Relaxed structures: Bi(0001) on Ta2C(01−12) (anti-CdI2 structure)

The metal film is strained to fit the substrate, and the learned potential PET-MAD placed it. DFT then relaxed the substrate's upper half and the film's two nearest planes, with the rest of the film rigid.

The strained film alone (48 Bi atoms), relaxed in r2SCAN+rVV10:
48
Lattice="3.1028 7.2948 0 -15.5141 7.2948 0 0 0 32.0477" pbc="T T F"
Bi -12.989 7.078 14.96
Bi -3.101 6.985 15.128
Bi -2.022 1.024 15.539
Bi 0.021 4.363 15.629
Bi -10.436 5.598 15.724
Bi -7.108 8.549 15.761
Bi -10.848 10.266 15.826
Bi -4.54 4.461 16.081
Bi -12.113 14.263 17.053
Bi -0.884 6.763 17.156
Bi -4.469 8.783 17.18
Bi -2.064 3.256 17.543
Bi -11.471 7.823 17.474
Bi -8.383 10.684 17.537
Bi -13.139 11.415 17.521
Bi -6.286 6.415 17.833
Bi -3.48 1.973 20.434
Bi -7.359 3.797 20.434
Bi 0.011 4.709 20.434
Bi -11.237 5.621 20.434
Bi -3.868 6.532 20.434
Bi -15.116 7.444 20.434
Bi -7.746 8.356 20.434
Bi -11.625 10.18 20.434
Bi -1.024 2.277 22.047
Bi -4.902 4.101 22.047
Bi -8.781 5.925 22.047
Bi -1.411 6.836 22.047
Bi -12.659 7.748 22.047
Bi -5.29 8.66 22.047
Bi -9.169 10.484 22.047
Bi -13.047 12.307 22.047
Bi -2.446 4.405 24.446
Bi -6.324 6.229 24.446
Bi 1.045 7.14 24.446
Bi -10.203 8.052 24.446
Bi -2.834 8.964 24.446
Bi -14.081 9.876 24.446
Bi -6.712 10.788 24.446
Bi -10.591 12.611 24.446
Bi -3.48 1.973 26.059
Bi -7.359 3.797 26.059
Bi 0.011 4.709 26.059
Bi -11.237 5.621 26.059
Bi -3.868 6.532 26.059
Bi -15.116 7.444 26.059
Bi -7.746 8.356 26.059
Bi -11.625 10.18 26.059

The substrate's slab alone (30 C and 60 Ta atoms), relaxed in r2SCAN+rVV10:
90
Lattice="3.1028 7.2948 0 -15.5141 7.2948 0 0 0 32.0477" pbc="T T F"
Ta -10.859 5.422 5.5
Ta -7.756 5.422 5.5
Ta -4.653 5.422 5.5
Ta -1.55 5.422 5.5
Ta 1.553 5.422 5.5
Ta -10.859 12.717 5.5
C -6.204 3.929 5.597
C -3.102 3.929 5.597
C 0.001 3.929 5.597
C -12.41 11.224 5.597
C -9.307 11.224 5.597
C -6.204 11.224 5.597
Ta -4.653 2.494 6.101
Ta -1.55 2.494 6.101
Ta -13.961 9.789 6.101
Ta -10.858 9.789 6.101
Ta -7.756 9.789 6.101
Ta -4.653 9.789 6.101
Ta 0.001 0.162 7.157
Ta -12.411 7.457 7.157
Ta -9.308 7.457 7.157
Ta -6.205 7.457 7.157
Ta -3.102 7.457 7.157
Ta 0.001 7.457 7.157
C -10.859 5.945 7.527
C -7.756 5.945 7.527
C -4.653 5.945 7.527
C -1.551 5.945 7.527
C 1.552 5.945 7.527
C -10.859 13.24 7.527
Ta -9.308 4.449 7.847
Ta -6.205 4.449 7.847
Ta -3.102 4.449 7.847
Ta 0.001 4.449 7.847
Ta -12.41 11.744 7.847
Ta -9.308 11.744 7.847
Ta -1.551 2.131 8.99
Ta -13.963 9.426 8.99
Ta -10.86 9.426 8.99
Ta -7.757 9.426 8.99
Ta -4.654 9.426 8.99
Ta -1.551 9.426 8.99
C 0 0.624 9.308
C -12.411 7.919 9.308
C -9.309 7.919 9.308
C -6.206 7.919 9.308
C -3.103 7.919 9.308
C 0 7.919 9.308
Ta -10.86 6.411 9.625
Ta -7.757 6.411 9.625
Ta -4.654 6.411 9.625
Ta -1.551 6.411 9.625
Ta 1.551 6.411 9.625
Ta -10.86 13.706 9.625
Ta -6.205 4.094 10.77
Ta -3.102 4.094 10.77
Ta 0.001 4.094 10.77
Ta -12.411 11.389 10.77
Ta -9.308 11.389 10.77
Ta -6.205 11.389 10.77
C -4.654 2.598 11.089
C -1.551 2.598 11.089
C -13.962 9.892 11.089
C -10.859 9.892 11.089
C -7.756 9.892 11.089
C -4.653 9.892 11.089
Ta 0.001 1.086 11.458
Ta -12.411 8.38 11.458
Ta -9.308 8.38 11.458
Ta -6.205 8.38 11.458
Ta -3.102 8.38 11.458
Ta 0.001 8.38 11.458
Ta -10.858 6.049 12.517
Ta -7.755 6.049 12.517
Ta -4.652 6.049 12.517
Ta -1.55 6.049 12.517
Ta 1.553 6.049 12.517
Ta -10.858 13.344 12.517
C -9.307 4.615 13.02
C -6.204 4.615 13.02
C -3.101 4.615 13.02
C 0.002 4.615 13.02
C -12.41 11.91 13.02
C -9.307 11.91 13.02
Ta -4.653 3.12 13.115
Ta -1.55 3.12 13.115
Ta -13.962 10.415 13.115
Ta -10.859 10.415 13.115
Ta -7.756 10.415 13.115
Ta -4.653 10.415 13.115

The strained film alone (48 Bi atoms), relaxed in r2SCAN+rVV10:
48
Lattice="3.1028 7.2948 0 -15.5141 7.2948 0 0 0 32.0477" pbc="T T F"
Bi -1.768 2.37 15.105
Bi -5.647 4.193 15.105
Bi 1.722 5.105 15.105
Bi -9.526 6.017 15.105
Bi -2.156 6.929 15.105
Bi -13.404 7.841 15.105
Bi -6.035 8.753 15.105
Bi -9.913 10.576 15.105
Bi 0.738 2.705 16.756
Bi -3.14 4.529 16.756
Bi -7.019 6.353 16.756
Bi 0.351 7.265 16.756
Bi -10.897 8.177 16.756
Bi -3.528 9.088 16.756
Bi -7.407 10.912 16.756
Bi -11.285 12.736 16.756
Bi -0.129 0.419 19.354
Bi -4.008 2.243 19.354
Bi -7.886 4.067 19.354
Bi -0.517 4.979 19.354
Bi -11.765 5.891 19.354
Bi -4.396 6.802 19.354
Bi -8.274 8.626 19.354
Bi -12.153 10.45 19.354
Bi -1.551 2.547 20.967
Bi -5.43 4.371 20.967
Bi 1.939 5.283 20.967
Bi -9.309 6.194 20.967
Bi -1.939 7.106 20.967
Bi -13.187 8.018 20.967
Bi -5.818 8.93 20.967
Bi -9.696 10.754 20.967
Bi 0.905 2.851 23.365
Bi -2.973 4.675 23.365
Bi -6.852 6.498 23.365
Bi 0.517 7.41 23.365
Bi -10.731 8.322 23.365
Bi -3.361 9.234 23.365
Bi -7.24 11.058 23.365
Bi -11.118 12.881 23.365
Bi -0.129 0.419 24.978
Bi -4.008 2.243 24.978
Bi -7.886 4.067 24.978
Bi -0.517 4.979 24.978
Bi -11.765 5.891 24.978
Bi -4.396 6.802 24.978
Bi -8.274 8.626 24.978
Bi -12.153 10.45 24.978
